Relaxed surfaces of Zr2Pd (I4/mmm)

Miller indices refer to the conventional cell with roughly a = 3.3 Å, c = 10.9 Å. A slab's termination, or an adsorbate's site, needn't be the most stable one. Unless it was free, the lattice is the bulk crystal's, which may come from another functional.

A (110) slab with C added as an adsorbate (CPd12Zr24), relaxed in RPBE with the first 18 atoms held:
37
Lattice="-7.1389 5.4744 0 -7.1389 -5.4744 0 0 0 22.1389" pbc="T T F"
Pd -9.519 0 6.31
Pd -4.759 0 6.31
Pd 0 0 6.31
Zr -11.898 -1.641 6.358
Zr -7.139 -1.641 6.358
Zr -2.38 -1.641 6.358
Zr -11.898 1.641 6.358
Zr -7.139 1.641 6.358
Zr -2.38 1.641 6.358
Zr -7.139 -3.74 8.601
Zr -9.519 -1.735 8.601
Zr -4.759 -1.735 8.601
Pd -11.898 0 8.614
Pd -7.139 0 8.614
Pd -2.38 0 8.614
Zr -9.519 1.735 8.601
Zr -4.759 1.735 8.601
Zr -7.139 3.74 8.601
Zr -7.148 -1.749 11.027
Zr -2.37 -1.749 11.027
Pd -4.759 -0.081 10.963
Pd -9.466 0.025 10.957
Pd -0.053 0.025 10.957
Zr -11.898 1.719 11.028
Zr -7.105 1.727 11.023
Zr -2.413 1.727 11.023
Zr -11.898 -1.694 11.081
Zr -7.194 -3.804 13.247
Zr -9.464 1.671 13.247
Zr -4.759 -1.711 13.288
Zr -9.662 -1.612 13.281
Pd -7.102 -0.048 13.284
Pd -2.416 -0.048 13.284
Zr -4.759 1.668 13.308
Zr -6.995 3.863 13.281
Pd -11.898 0.433 13.528
C -11.898 -1.673 13.619
